Relaxed structures from a DFT study of an O vacancy holding one H in amorphous In-Zn oxide (In:Zn = 1:1)

They can include metastable forms and reference structures, such as a clean host or a free molecule. Learned potentials proposed many of the starting structures, and made any amorphous part.

A periodic cell (In36O90Zn36), relaxed in r2SCAN:
162
Lattice="12.8149 0 0 0 12.8149 0 0 0 12.8149" pbc="T T T"
O 1.852 2.083 0.004
O 11.124 11.908 0.348
O 1.12 11.571 0.427
O 2.996 9.24 0.571
In 5.188 12.65 0.581
O 6.453 1.543 0.752
In 9.695 10.379 0.781
Zn 4.872 8.955 0.863
O 8.902 3.735 1.054
Zn 7.607 5.166 1.222
In 4.637 5.529 1.283
O 0.649 6.401 1.315
O 5.577 10.738 1.27
Zn 11.803 1.926 1.356
O 3.845 3.507 1.471
O 11.631 3.837 1.484
O 8.289 6.946 1.462
In 10.436 7.176 1.532
In 8.338 0.857 1.645
Zn 12.59 12.302 1.586
O 5.545 7.448 1.815
Zn 2.147 10.481 1.768
O 8.608 11.68 2.049
In 2.303 2.036 2.125
O 10.516 9.067 2.229
O 4.124 0.89 2.3
O 0.414 1.151 2.385
In 5.542 2.548 2.45
O 10.173 1.46 2.468
O 6.218 4.598 2.471
Zn 6.916 10.944 2.638
Zn 1.645 7.301 2.712
In 9.869 3.587 2.93
In 12.7 4.978 2.854
O 3.366 6.235 2.946
Zn 7.284 7.825 2.861
O 1.115 9.113 2.99
O 10.703 5.878 3.094
O 12.026 11.486 3.187
O 1.511 3.585 3.308
O 7.239 1.613 3.35
Zn 12.024 9.536 3.396
O 2.537 11.532 3.397
Zn 4.664 7.493 3.63
Zn 10.528 12.726 3.684
O 7.498 9.486 3.787
Zn 4.065 12.647 4.011
O 11.557 3.512 4.158
O 5.931 11.836 4.229
O 0.886 6.148 4.305
Zn 0.184 2.233 4.383
O 8.546 4.468 4.39
In 2.804 4.794 4.391
Zn 2.408 9.746 4.375
O 4.653 3.661 4.523
In 6.427 4.884 4.505
O 6.407 6.984 4.465
O 4.144 9.048 4.501
In 0.716 12.196 4.509
Zn 9.781 6.145 4.727
O 1.755 1.17 4.811
O 11.832 0.623 5.046
O 9.163 12.255 5.036
In 7.29 0.476 5.14
O 11.198 9.726 5.153
In 9.165 9.894 5.153
In 5.77 10.013 5.331
O 9.214 7.696 5.702
O 1.245 10.526 5.725
O 4.348 0.825 5.769
Zn 5.06 2.622 6.123
Zn 11.286 3.632 6.062
O 7.088 2.345 6.195
O 2.803 5.659 6.299
O 0.31 3.845 6.449
In 0.62 5.944 6.406
Zn 2.49 1.068 6.541
In 8.507 3.894 6.513
O 10.249 5.245 6.459
In 7.219 7.393 6.474
Zn 12.528 9.526 6.508
O 7.513 9.738 6.49
O 6.736 5.223 6.563
In 10.61 0.294 6.694
O 10.101 2.355 7
O 4.605 10.645 6.998
O 12.366 7.613 7.142
Zn 2.617 10.499 7.198
O 6.916 12.716 7.202
Zn 3.684 7.209 7.273
O 5.434 7.989 7.338
Zn 4.913 12.5 7.256
In 10.348 7.077 7.597
O 9.789 11.39 7.56
O 2.44 8.633 7.712
Zn 0.261 2.42 7.811
Zn 7.868 11.188 7.846
O 2.46 12.38 7.826
O 12.352 0.624 7.895
O 2.25 2.67 7.863
O 5.104 3.048 8.037
Zn 2.595 4.615 8.107
Zn 5.607 4.977 8.156
O 8.283 6.907 8.229
O 12.779 10.206 8.345
In 6.895 1.81 8.426
Zn 5.343 9.534 8.466
O 8.258 3.702 8.576
O 1.03 5.79 8.563
O 3.939 5.87 8.765
O 5.006 0.528 9.025
In 1.033 7.995 9.045
O 10.191 8.714 9.139
In 10.877 10.626 9.082
In 0.758 12.183 9.058
In 9.982 2.595 9.229
O 8.755 0.897 9.305
In 3.5 1.892 9.299
O 7.211 10.021 9.345
O 12.034 3.088 9.41
O 10.631 5.934 9.446
Zn 8.226 8.428 9.426
Zn 12.365 5.094 9.588
In 8.411 5.434 9.834
O 6.242 5.48 9.975
O 4.626 10.184 10.182
O 1.635 0.989 10.305
O 11.59 12.039 10.436
Zn 4.747 12.14 10.407
O 6.657 2.252 10.597
O 1.33 10.742 10.614
O 3.716 3.371 10.683
In 4.472 6.649 10.694
O 2.643 7.773 10.739
Zn 5.567 3.864 10.85
O 0.017 7.565 10.797
Zn 7.717 0.441 10.86
In 10.723 7.58 10.949
O 9.368 3.814 11.029
O 8.543 7.223 10.981
In 0.509 2.563 11.135
In 2.964 9.782 11.397
In 6.526 10.053 11.38
O 0.227 4.636 11.476
O 6.4 12.117 11.567
Zn 10.63 0.396 11.762
O 5.668 8.094 11.861
In 12.489 10.694 11.901
O 3.696 12.155 12.036
Zn 2.002 0.182 12.14
In 1.295 6.463 12.131
O 10.932 9.372 12.077
O 11.604 2.048 12.197
In 7.777 2.907 12.253
O 8.877 0.998 12.361
In 10.918 4.228 12.402
O 3.375 5.657 12.369
Zn 3.17 3.55 12.463
O 6.323 4.564 12.616
O 10.764 6.272 12.587
Zn 7.529 7.629 12.573
O 8.027 9.54 12.687

A periodic cell (HIn36O89Zn36, charge +1), relaxed in r2SCAN:
162
Lattice="12.8149 0 0 0 12.8149 0 0 0 12.8149" pbc="T T T"
O 11.184 11.955 0.369
O 3.027 9.141 0.478
O 1.143 11.601 0.489
In 5.253 12.626 0.63
In 9.679 10.488 0.725
O 6.422 1.54 0.76
Zn 4.926 9.02 0.825
Zn 7.566 5.074 1.216
Zn 11.702 1.984 1.333
O 8.664 3.472 1.286
O 0.811 6.297 1.368
O 3.825 3.599 1.52
O 11.522 3.92 1.473
In 4.512 5.686 1.47
O 8.252 6.857 1.454
O 5.492 10.773 1.543
In 10.358 7.168 1.583
Zn 2.055 10.315 1.634
In 8.326 0.991 1.683
Zn 12.634 12.37 1.665
O 10.864 9.116 1.83
O 5.452 7.591 1.969
O 8.647 11.792 2.047
In 2.314 2.083 2.081
O 0.384 1.282 2.315
O 4.105 0.939 2.356
In 5.538 2.6 2.446
O 10.187 1.466 2.527
O 6.133 4.688 2.474
H 4.118 10.914 2.665
Zn 7.041 10.92 2.746
Zn 1.627 7.282 2.815
In 12.713 4.935 2.878
Zn 7.25 7.812 2.856
In 9.861 3.607 2.984
O 1.193 9.146 3.003
O 10.727 5.916 3.144
O 3.266 11.131 3.136
O 3.417 6.368 3.19
O 12.059 11.53 3.245
Zn 12.05 9.57 3.324
O 7.133 1.551 3.409
O 1.539 3.531 3.403
O 8 9.42 3.49
Zn 10.427 12.694 3.68
Zn 4.587 7.83 3.817
O 11.596 3.475 4.143
Zn 4.173 12.767 4.069
Zn 0.17 2.068 4.248
O 0.867 6.123 4.333
Zn 2.631 9.618 4.333
O 5.959 11.706 4.329
O 8.518 4.504 4.417
In 2.817 4.781 4.458
In 6.398 4.972 4.504
O 6.363 7.082 4.503
O 4.677 3.678 4.561
O 1.688 0.84 4.778
Zn 9.79 6.139 4.771
In 0.376 12.052 4.952
O 11.67 0.652 5.093
O 11.298 9.775 5.134
O 9.148 12.194 5.111
In 7.272 0.415 5.19
In 9.217 9.861 5.152
In 5.532 9.857 5.373
O 1.381 10.372 5.646
O 4.359 0.857 5.804
O 9.277 7.702 5.758
Zn 11.308 3.56 6.044
Zn 5.125 2.647 6.151
O 7.136 2.302 6.257
O 2.793 5.649 6.348
O 7.443 9.711 6.339
In 0.622 5.91 6.435
Zn 2.472 1.047 6.509
O 0.302 3.846 6.503
In 8.503 3.9 6.545
O 10.278 5.2 6.465
In 7.247 7.412 6.483
O 6.736 5.234 6.561
Zn 12.538 9.449 6.567
In 10.505 0.282 6.814
O 10.105 2.361 7.049
O 4.547 10.649 7.032
O 12.399 7.572 7.184
O 5.385 8.064 7.189
Zn 3.677 7.182 7.32
Zn 2.574 10.474 7.275
Zn 4.903 12.493 7.287
O 6.912 12.672 7.251
In 10.368 7.013 7.613
O 12.429 0.577 7.745
O 9.807 11.335 7.695
Zn 0.29 2.391 7.803
O 2.29 2.645 7.829
O 2.449 8.616 7.772
Zn 7.876 11.101 7.762
O 2.423 12.351 7.791
O 5.148 3.037 8.069
Zn 2.631 4.597 8.133
Zn 5.648 4.964 8.172
O 8.277 6.844 8.228
In 6.935 1.769 8.449
O 12.768 10.212 8.368
Zn 5.321 9.511 8.461
O 8.282 3.718 8.624
O 1.07 5.775 8.608
O 3.986 5.864 8.774
O 10.217 8.644 9.027
O 4.994 0.5 9.055
In 1.029 7.946 9.078
In 0.749 12.209 9.065
O 8.825 0.899 9.321
In 3.538 1.913 9.302
In 10.011 2.626 9.264
O 7.213 9.947 9.271
In 10.878 10.575 9.283
O 12.088 3.045 9.428
Zn 8.281 8.396 9.375
O 10.682 5.914 9.495
Zn 12.397 5.036 9.55
In 8.43 5.438 9.889
O 6.269 5.488 9.985
O 4.669 10.165 10.179
O 1.706 0.997 10.292
O 11.71 12.198 10.408
Zn 4.796 12.133 10.462
O 6.692 2.184 10.587
O 3.745 3.427 10.67
In 4.523 6.605 10.731
O 2.68 7.71 10.711
O 1.393 10.829 10.659
Zn 5.63 3.822 10.831
Zn 7.772 0.391 10.869
In 10.761 7.641 10.926
O 0.062 7.689 10.905
O 8.586 7.26 10.983
O 9.444 3.854 11.091
In 0.596 2.557 11.151
In 2.983 9.728 11.325
In 6.602 9.994 11.305
O 0.31 4.662 11.466
O 10.782 9.724 11.533
O 6.469 12.044 11.602
Zn 10.687 0.459 11.752
O 5.714 8.089 11.902
In 12.52 10.805 11.902
Zn 2.085 0.154 12.117
O 3.767 12.109 12.097
O 11.657 2.119 12.189
In 7.853 2.877 12.217
In 1.363 6.503 12.166
In 11.097 4.345 12.312
O 8.918 0.982 12.366
O 3.456 5.703 12.44
Zn 3.292 3.591 12.476
O 6.463 4.484 12.529
O 10.828 6.375 12.6
Zn 7.574 7.612 12.584
O 1.966 2.079 12.783
O 8.01 9.546 12.759

A periodic cell (HIn36O89Zn36, charge +1), relaxed in HSE06:
162
Lattice="12.8149 0 0 0 12.8149 0 0 0 12.8149" pbc="T T T"
O 3.04 9.172 0.434
O 11.171 11.931 0.381
O 1.13 11.614 0.487
In 5.277 12.612 0.616
O 6.424 1.516 0.77
Zn 4.926 9.013 0.81
In 9.663 10.492 0.754
Zn 7.555 5.059 1.226
O 8.648 3.449 1.315
Zn 11.698 2.005 1.355
O 0.825 6.276 1.356
O 8.253 6.848 1.431
O 3.829 3.599 1.521
O 11.503 3.939 1.474
In 4.49 5.678 1.493
O 5.493 10.774 1.538
In 10.348 7.164 1.569
Zn 2.071 10.322 1.608
In 8.32 1.001 1.697
Zn 12.629 12.364 1.681
O 10.845 9.107 1.822
O 5.444 7.573 1.951
O 8.61 11.802 2.022
In 2.311 2.097 2.081
O 0.387 1.288 2.313
O 4.092 0.965 2.369
In 5.541 2.589 2.422
O 10.177 1.465 2.544
O 6.115 4.673 2.478
H 4.124 10.913 2.657
Zn 1.609 7.276 2.811
Zn 7.248 7.801 2.839
Zn 7.03 10.921 2.763
In 12.704 4.935 2.876
In 9.858 3.604 2.987
O 1.196 9.147 2.982
O 10.726 5.934 3.135
O 3.275 11.135 3.119
O 3.407 6.374 3.198
Zn 12.039 9.579 3.319
O 12.061 11.541 3.271
O 7.107 1.537 3.417
O 1.546 3.546 3.396
O 8.02 9.411 3.451
Zn 10.428 12.716 3.725
Zn 4.618 7.813 3.813
O 11.592 3.477 4.132
Zn 4.206 12.776 4.061
Zn 0.173 2.075 4.25
O 0.85 6.115 4.325
Zn 2.598 9.661 4.321
O 5.964 11.706 4.349
O 8.518 4.484 4.416
In 2.817 4.788 4.455
In 6.405 4.957 4.502
O 6.387 7.056 4.49
O 4.672 3.713 4.595
O 1.66 0.848 4.805
Zn 9.784 6.128 4.766
In 0.37 12.066 4.969
O 11.663 0.645 5.135
O 11.267 9.74 5.125
In 9.2 9.833 5.123
O 9.137 12.186 5.127
In 7.281 0.413 5.202
In 5.513 9.862 5.388
O 1.358 10.386 5.646
O 4.351 0.86 5.81
O 9.261 7.69 5.756
Zn 11.292 3.56 6.037
Zn 5.135 2.639 6.155
O 7.148 2.296 6.268
O 2.772 5.66 6.334
O 7.438 9.71 6.314
In 0.613 5.896 6.421
Zn 2.472 1.04 6.523
O 0.283 3.846 6.503
O 10.262 5.197 6.462
In 7.243 7.404 6.476
In 8.496 3.901 6.552
O 6.745 5.231 6.553
Zn 12.513 9.439 6.571
In 10.514 0.293 6.858
O 4.53 10.651 7.036
O 10.096 2.366 7.055
O 12.4 7.548 7.18
O 5.392 8.063 7.178
Zn 3.681 7.186 7.319
Zn 2.547 10.473 7.287
Zn 4.899 12.496 7.294
O 6.904 12.677 7.257
In 10.362 7.007 7.604
Zn 7.886 11.101 7.743
O 12.421 0.607 7.779
Zn 0.29 2.414 7.83
O 2.298 2.648 7.841
O 2.44 8.61 7.796
O 9.806 11.376 7.751
O 2.401 12.348 7.803
O 5.165 3.034 8.079
Zn 2.646 4.601 8.113
Zn 5.665 4.96 8.18
O 8.275 6.847 8.218
O 12.749 10.275 8.332
In 6.937 1.766 8.453
Zn 5.33 9.519 8.453
O 8.289 3.741 8.628
O 1.067 5.739 8.592
O 3.998 5.867 8.772
O 10.237 8.642 9.003
O 4.971 0.508 9.063
In 1.062 7.858 9.073
In 0.737 12.224 9.07
O 8.823 0.932 9.325
In 3.537 1.926 9.312
In 10.001 2.646 9.259
O 7.208 9.933 9.261
In 10.898 10.569 9.291
Zn 8.31 8.4 9.363
O 12.067 3.05 9.451
O 10.681 5.92 9.48
Zn 12.391 5.034 9.56
In 8.435 5.452 9.882
O 6.273 5.493 9.998
O 4.662 10.159 10.185
O 1.694 1.015 10.301
O 11.713 12.204 10.422
Zn 4.794 12.126 10.464
O 6.724 2.183 10.589
O 3.772 3.415 10.682
In 4.535 6.59 10.736
O 2.692 7.676 10.716
O 1.389 10.823 10.658
Zn 5.655 3.807 10.836
Zn 7.771 0.407 10.883
O 0.079 7.605 10.868
In 10.781 7.636 10.905
O 8.613 7.258 10.967
O 9.462 3.873 11.096
In 0.571 2.544 11.162
In 2.965 9.697 11.279
In 6.609 9.991 11.284
O 0.312 4.644 11.473
O 10.845 9.708 11.483
O 6.476 12.026 11.587
Zn 10.69 0.459 11.778
O 5.73 8.097 11.883
In 12.522 10.832 11.9
Zn 2.09 0.175 12.128
O 3.783 12.179 12.103
O 11.652 2.124 12.21
In 7.893 2.882 12.213
In 1.369 6.473 12.165
In 11.109 4.36 12.313
O 8.917 0.992 12.381
O 3.471 5.703 12.449
Zn 3.284 3.591 12.476
O 6.509 4.458 12.517
O 10.842 6.387 12.593
Zn 7.596 7.624 12.559
O 8.049 9.556 12.703
O 1.947 2.102 12.794

A periodic cell (HIn36O89Zn36, charge +1), relaxed in r2SCAN:
162
Lattice="12.8149 0 0 0 12.8149 0 0 0 12.8149" pbc="T T T"
O 1.905 2.142 0.005
O 1.176 11.605 0.349
O 11.177 11.92 0.301
O 2.96 9.272 0.468
In 5.192 12.709 0.519
O 6.476 1.566 0.763
Zn 4.804 8.952 0.808
In 9.785 10.383 0.783
O 5.678 10.72 0.973
O 8.915 3.761 1.06
Zn 7.571 5.168 1.199
Zn 11.776 1.92 1.346
O 0.79 6.315 1.414
O 3.835 3.595 1.539
O 11.644 3.826 1.493
In 4.511 5.673 1.491
O 8.183 6.969 1.511
Zn 12.649 12.324 1.529
In 8.346 0.876 1.629
In 10.321 7.161 1.586
Zn 2.109 10.442 1.719
O 5.371 7.605 1.999
O 8.648 11.698 1.997
In 2.304 2.086 2.123
O 4.118 0.932 2.227
O 0.425 1.169 2.342
O 10.448 9.049 2.293
In 5.555 2.606 2.442
Zn 6.944 10.901 2.43
O 10.175 1.443 2.465
O 6.176 4.695 2.476
In 9.851 3.576 2.941
In 12.701 4.944 2.885
Zn 1.652 7.288 2.857
Zn 7.134 7.832 2.91
O 1.128 9.114 2.93
O 10.674 5.821 3.096
O 12.053 11.449 3.087
O 3.406 6.318 3.207
Zn 12.06 9.498 3.32
O 7.269 1.697 3.354
O 1.516 3.563 3.378
O 2.606 11.43 3.363
Zn 10.534 12.65 3.631
O 7.503 9.545 3.732
Zn 4.47 7.905 3.865
O 5.896 11.872 3.918
Zn 4.019 12.685 3.932
O 11.55 3.446 4.155
Zn 0.141 2.105 4.306
Zn 2.651 9.625 4.282
O 8.484 4.451 4.401
O 0.837 6.13 4.357
In 2.805 4.756 4.471
In 6.355 5.008 4.508
In 0.745 12.05 4.463
O 4.688 3.642 4.553
O 6.236 7.112 4.569
O 1.743 1.055 4.743
Zn 9.787 6.084 4.746
In 7.277 0.431 5.036
O 11.859 0.501 5.003
O 9.161 12.222 4.991
O 11.224 9.727 5.075
In 9.204 9.796 5.064
In 6.003 10.276 5.279
O 1.312 10.323 5.565
O 4.303 0.79 5.721
O 9.25 7.646 5.679
Zn 11.306 3.624 6.049
Zn 5.087 2.552 6.124
O 7.103 2.143 6.351
O 0.328 3.845 6.449
O 2.803 5.639 6.362
In 0.612 5.923 6.437
Zn 12.528 9.394 6.391
Zn 2.444 1.097 6.486
In 8.484 3.835 6.479
O 10.251 5.21 6.481
In 7.228 7.398 6.516
O 7.585 9.567 6.474
In 10.612 0.29 6.638
O 6.748 5.206 6.563
O 6.594 12.076 6.679
H 3.938 9.649 6.87
O 4.61 10.351 6.943
O 10.098 2.348 6.961
O 12.402 7.601 7.2
Zn 4.67 12.379 7.21
Zn 3.705 7.138 7.34
Zn 1.998 10.491 7.389
In 10.371 7.054 7.609
O 5.473 7.815 7.597
O 9.748 11.448 7.57
O 2.471 8.634 7.747
Zn 0.26 2.478 7.824
O 2.269 2.609 7.848
Zn 7.861 11.123 7.777
O 2.491 12.342 7.785
O 12.333 0.703 7.872
O 5.063 3.126 8.018
Zn 2.627 4.547 8.12
O 0.007 10.48 8.059
Zn 5.6 5.069 8.164
O 8.332 6.957 8.259
In 6.851 1.981 8.518
O 8.277 3.745 8.565
O 1.04 5.696 8.589
Zn 5.503 9.403 8.617
O 5.076 0.532 8.877
O 3.889 5.834 8.858
In 10.959 10.652 8.973
In 1.226 7.771 9.141
In 0.731 12.351 9.098
O 8.668 0.933 9.185
In 9.993 2.596 9.183
O 10.304 8.743 9.163
In 3.564 1.918 9.302
O 12.039 3.091 9.436
O 7.273 10.051 9.393
O 10.66 5.959 9.476
Zn 8.33 8.48 9.479
Zn 12.354 5.079 9.644
In 8.443 5.462 9.844
O 6.27 5.512 9.975
O 4.694 10.221 10.189
O 1.677 1.051 10.308
Zn 4.844 12.182 10.326
O 11.618 12.05 10.389
O 1.307 10.709 10.471
O 6.617 2.262 10.618
O 3.737 3.378 10.71
In 4.538 6.667 10.747
O 2.733 7.797 10.743
Zn 7.783 0.451 10.806
O 0.097 7.52 10.849
Zn 5.577 3.917 10.885
O 9.4 3.809 11.006
O 8.614 7.235 11.001
In 10.795 7.589 10.99
In 0.539 2.611 11.173
In 2.973 9.861 11.318
O 0.236 4.66 11.518
In 6.551 10.127 11.505
O 6.436 12.194 11.515
Zn 10.668 0.409 11.746
O 5.721 8.108 11.909
In 12.536 10.704 11.853
O 3.734 12.231 11.927
Zn 2.063 0.264 12.159
O 11.627 2.054 12.193
In 7.815 2.912 12.234
In 1.327 6.453 12.232
O 11.059 9.332 12.162
O 8.907 1.012 12.323
In 10.908 4.242 12.429
O 3.43 5.712 12.45
Zn 3.252 3.612 12.504
O 6.41 4.516 12.581
O 10.787 6.291 12.649
Zn 7.585 7.657 12.567
O 8.148 9.548 12.648

A periodic cell (HIn36O89Zn36, charge +1), relaxed in HSE06:
162
Lattice="12.8149 0 0 0 12.8149 0 0 0 12.8149" pbc="T T T"
O 1.895 2.153 0.002
O 1.174 11.618 0.347
O 11.186 11.918 0.303
O 2.996 9.323 0.449
In 5.207 12.698 0.516
In 9.795 10.379 0.736
O 6.483 1.542 0.768
Zn 4.828 8.961 0.801
O 5.696 10.733 0.988
O 8.915 3.768 1.077
Zn 7.553 5.156 1.218
Zn 11.753 1.938 1.357
O 0.794 6.277 1.426
O 3.839 3.591 1.533
O 11.63 3.845 1.493
In 4.483 5.664 1.513
O 8.178 6.963 1.498
Zn 12.657 12.323 1.541
In 8.342 0.864 1.64
In 10.304 7.127 1.587
Zn 2.113 10.445 1.718
O 5.355 7.585 1.985
O 8.663 11.69 1.967
In 2.301 2.094 2.11
O 4.109 0.945 2.227
O 10.503 9.032 2.188
O 0.42 1.188 2.324
In 5.556 2.593 2.418
Zn 6.963 10.908 2.445
O 10.155 1.448 2.478
O 6.151 4.678 2.483
In 9.85 3.576 2.943
In 12.698 4.923 2.898
Zn 1.628 7.273 2.867
Zn 7.116 7.821 2.903
O 1.135 9.107 2.924
O 10.669 5.818 3.104
O 12.064 11.459 3.101
O 3.394 6.31 3.215
Zn 12.052 9.505 3.297
O 7.238 1.67 3.354
O 1.529 3.557 3.379
O 2.595 11.435 3.373
O 7.506 9.532 3.732
Zn 10.523 12.645 3.652
Zn 4.482 7.883 3.872
O 5.902 11.868 3.937
Zn 4.021 12.687 3.928
O 11.549 3.438 4.149
Zn 0.127 2.076 4.285
Zn 2.632 9.639 4.29
O 8.475 4.42 4.401
O 0.829 6.105 4.356
In 2.801 4.754 4.474
In 6.355 4.989 4.511
In 0.737 12.041 4.483
O 4.678 3.667 4.584
O 6.251 7.082 4.563
O 1.713 1.035 4.766
Zn 9.765 6.063 4.751
In 7.281 0.429 5.047
O 11.842 0.486 5.018
O 11.191 9.699 5.049
O 9.146 12.216 5.005
In 9.187 9.769 5.061
In 6.012 10.289 5.289
O 1.282 10.319 5.57
O 4.29 0.794 5.731
O 9.224 7.631 5.674
Zn 11.291 3.627 6.042
Zn 5.088 2.549 6.134
O 7.105 2.135 6.366
O 2.785 5.647 6.354
In 0.609 5.931 6.434
Zn 12.492 9.387 6.388
Zn 2.433 1.076 6.5
In 8.471 3.829 6.487
O 0.294 3.875 6.485
O 10.212 5.193 6.483
In 7.225 7.388 6.512
O 7.587 9.566 6.464
O 6.752 5.202 6.559
In 10.625 0.3 6.662
O 6.596 12.074 6.681
H 3.94 9.665 6.843
O 4.611 10.357 6.935
O 10.092 2.348 6.972
O 12.353 7.571 7.136
Zn 4.674 12.388 7.216
Zn 3.705 7.147 7.331
Zn 1.962 10.474 7.398
In 10.36 7.036 7.6
O 5.476 7.819 7.574
O 9.762 11.488 7.619
Zn 0.262 2.496 7.845
O 2.447 8.619 7.758
Zn 7.88 11.124 7.765
O 2.479 12.324 7.792
O 12.356 0.713 7.862
O 2.276 2.618 7.851
O 5.077 3.134 8.032
Zn 2.63 4.563 8.105
O 12.797 10.5 8.05
Zn 5.608 5.076 8.176
O 8.333 6.954 8.253
In 6.854 1.996 8.531
O 8.275 3.762 8.572
O 1.039 5.702 8.589
Zn 5.508 9.411 8.601
O 5.059 0.554 8.886
O 3.892 5.85 8.863
In 10.965 10.649 8.995
O 10.322 8.74 9.143
In 0.731 12.36 9.09
O 8.666 0.969 9.2
In 9.979 2.619 9.181
In 1.301 7.721 9.189
In 3.565 1.941 9.3
O 7.276 10.035 9.38
O 12.018 3.087 9.452
O 10.666 5.969 9.471
Zn 8.36 8.479 9.473
Zn 12.353 5.074 9.642
In 8.447 5.475 9.844
O 6.27 5.524 9.992
O 4.699 10.229 10.188
O 1.664 1.068 10.303
Zn 4.857 12.189 10.329
O 11.628 12.065 10.381
O 1.323 10.733 10.475
O 6.647 2.267 10.628
O 3.761 3.371 10.717
O 2.777 7.815 10.749
Zn 7.782 0.474 10.826
In 4.546 6.666 10.758
Zn 5.599 3.908 10.893
O 0.133 7.474 10.861
O 9.409 3.831 11.014
O 8.643 7.231 10.995
In 10.822 7.593 10.973
In 0.516 2.594 11.18
In 2.982 9.87 11.305
O 0.232 4.637 11.52
In 6.563 10.124 11.475
O 6.451 12.177 11.508
Zn 10.673 0.414 11.762
In 12.551 10.743 11.842
O 5.736 8.117 11.893
O 3.756 12.281 11.93
O 11.06 9.386 12.049
Zn 2.072 0.273 12.151
O 11.618 2.066 12.202
In 7.843 2.919 12.242
O 8.909 1.024 12.341
In 1.304 6.402 12.261
In 10.913 4.259 12.429
Zn 3.244 3.61 12.498
O 3.42 5.717 12.458
Zn 7.602 7.669 12.549
O 6.437 4.492 12.581
O 10.813 6.307 12.643
O 8.158 9.56 12.612

A periodic cell (HIn36O89Zn36, charge +1), relaxed in r2SCAN:
162
Lattice="12.8149 0 0 0 12.8149 0 0 0 12.8149" pbc="T T T"
O 1.909 2.13 0.007
O 11.21 11.943 0.312
O 1.173 11.602 0.403
O 2.986 9.242 0.542
In 9.739 10.454 0.639
In 5.223 12.67 0.589
O 6.48 1.532 0.753
Zn 4.855 8.99 0.855
O 8.761 3.561 1.207
Zn 7.555 5.082 1.215
O 5.644 10.739 1.207
Zn 11.765 1.974 1.352
O 0.78 6.307 1.351
O 3.843 3.574 1.55
O 11.551 3.892 1.486
In 4.468 5.663 1.527
O 8.195 6.891 1.508
In 8.384 0.938 1.649
In 10.319 7.133 1.58
Zn 12.648 12.355 1.572
Zn 2.148 10.475 1.748
O 10.735 9.082 1.899
O 5.388 7.579 2.003
O 8.716 11.734 1.996
In 2.318 2.089 2.138
O 4.132 0.932 2.289
O 0.415 1.219 2.353
In 5.58 2.588 2.418
O 10.221 1.44 2.52
O 6.136 4.692 2.491
Zn 7.045 10.944 2.505
Zn 1.597 7.286 2.802
In 12.693 4.951 2.876
Zn 7.166 7.798 2.891
In 9.84 3.576 2.985
O 1.165 9.123 2.986
O 10.693 5.882 3.137
O 12.106 11.473 3.146
O 3.372 6.363 3.231
Zn 12.043 9.528 3.303
O 7.258 1.657 3.366
O 1.508 3.587 3.368
O 2.645 11.437 3.427
O 7.57 9.496 3.703
Zn 10.547 12.646 3.67
Zn 4.495 7.87 3.829
Zn 4.074 12.7 3.984
O 5.977 11.874 4.105
O 11.56 3.475 4.172
Zn 0.126 2.101 4.303
Zn 2.582 9.652 4.322
O 8.483 4.511 4.416
O 0.821 6.138 4.353
In 2.76 4.784 4.505
In 6.346 4.966 4.532
In 0.761 12.082 4.544
O 4.631 3.686 4.587
O 6.255 7.089 4.566
O 1.751 1.093 4.779
Zn 9.765 6.133 4.761
O 9.166 12.194 5.046
In 7.314 0.469 5.118
O 11.846 0.509 5.052
O 11.188 9.69 5.053
In 5.75 10.034 5.052
In 9.153 9.887 5.178
O 9.205 7.701 5.717
O 1.305 10.361 5.673
O 4.356 0.792 5.76
Zn 5.078 2.588 6.127
Zn 11.297 3.604 6.074
O 7.106 2.304 6.231
O 2.73 5.639 6.399
In 0.556 5.97 6.449
O 7.383 9.672 6.425
Zn 2.486 1.048 6.52
O 0.288 3.889 6.547
In 8.486 3.888 6.52
O 10.244 5.23 6.474
In 7.22 7.397 6.485
Zn 12.458 9.54 6.476
O 6.704 5.239 6.589
In 10.62 0.243 6.721
H 4.882 8.495 6.735
O 4.619 10.511 6.876
O 10.105 2.324 6.987
O 12.33 7.647 7.165
Zn 2.598 10.46 7.18
Zn 4.901 12.41 7.207
O 6.904 12.637 7.156
O 5.278 7.938 7.427
Zn 3.413 7.069 7.62
In 10.316 7.062 7.608
O 9.82 11.317 7.61
O 12.392 0.613 7.843
Zn 0.265 2.4 7.814
Zn 7.896 11.136 7.794
O 2.457 12.319 7.769
O 2.261 2.617 7.868
O 2.442 8.667 7.875
O 5.127 2.986 8.049
Zn 2.492 4.553 8.154
Zn 5.598 4.902 8.188
O 8.221 6.897 8.241
O 12.703 10.188 8.339
In 6.917 1.733 8.412
Zn 5.391 9.694 8.503
O 8.286 3.702 8.589
O 1.021 5.878 8.607
O 3.917 5.717 8.883
O 5 0.447 8.973
In 0.764 12.183 9.04
In 0.856 8.152 9.069
O 10.156 8.674 9.056
In 10.008 2.589 9.211
O 8.809 0.864 9.267
In 3.553 1.876 9.301
O 7.207 10.009 9.34
In 10.832 10.598 9.259
O 12.064 3.086 9.425
Zn 8.223 8.416 9.442
O 10.641 5.948 9.47
Zn 12.368 5.086 9.556
In 8.418 5.419 9.862
O 6.253 5.472 9.978
O 4.659 10.181 10.23
O 1.685 0.98 10.3
Zn 4.79 12.158 10.443
O 11.713 12.163 10.386
O 1.354 10.654 10.532
O 6.706 2.18 10.555
O 3.771 3.327 10.722
Zn 7.789 0.398 10.837
Zn 5.63 3.802 10.842
In 4.509 6.572 10.796
O 2.676 7.691 10.785
In 10.713 7.627 10.939
O 0.013 7.713 10.913
O 9.444 3.825 11.045
O 8.55 7.223 10.992
In 0.583 2.578 11.13
In 2.97 9.719 11.361
In 6.547 10.042 11.436
O 0.273 4.678 11.456
O 10.786 9.701 11.563
O 6.46 12.103 11.56
Zn 10.718 0.455 11.727
O 5.692 8.072 11.93
In 12.553 10.767 11.856
In 1.337 6.504 12.147
O 3.741 12.187 12.05
Zn 2.074 0.242 12.158
O 11.671 2.105 12.2
In 7.866 2.868 12.203
O 8.944 0.975 12.338
In 11.049 4.301 12.338
Zn 3.272 3.582 12.507
O 6.472 4.462 12.53
O 3.442 5.66 12.482
O 10.768 6.337 12.598
Zn 7.544 7.592 12.59
O 8.056 9.503 12.73
